Relaxed surfaces of ZnTiO3 (R-3)

Miller indices refer to the conventional cell with roughly a = 5.1 Å, c = 13.9 Å. A slab's termination, or an adsorbate's site, needn't be the most stable one. Unless it was free, the lattice is the bulk crystal's, which may come from another functional.

A (0001) slab with H added as an adsorbate (HO12Ti4Zn4, net moment 1 μB), relaxed in r2SCAN+U with the first 6 atoms held:
21
Lattice="5.0794 0 0 -2.5397 4.3989 0 0 0 23.182" pbc="T T F"
Zn -0.001 0.002 6.694
O 1.852 0.049 6.928
O 4.111 1.583 6.937
O 1.654 2.772 6.933
Ti -0.001 2.937 7.764
Ti 2.538 1.466 8.226
O 0.857 1.608 9.094
O -1.577 2.85 9.113
O 0.715 4.341 9.111
Zn 0 0.008 9.968
Zn -0.053 2.912 10.711
O 1.49 0.053 11.57
O 4.188 1.268 11.561
O 1.758 2.902 11.571
Ti 2.565 1.369 12.463
Ti 2.43 4.211 12.84
O 3.332 0.044 13.693
O 3.186 2.797 13.726
O 0.888 1.268 13.904
Zn -0.134 2.932 14.617
H 1.328 0.935 14.704
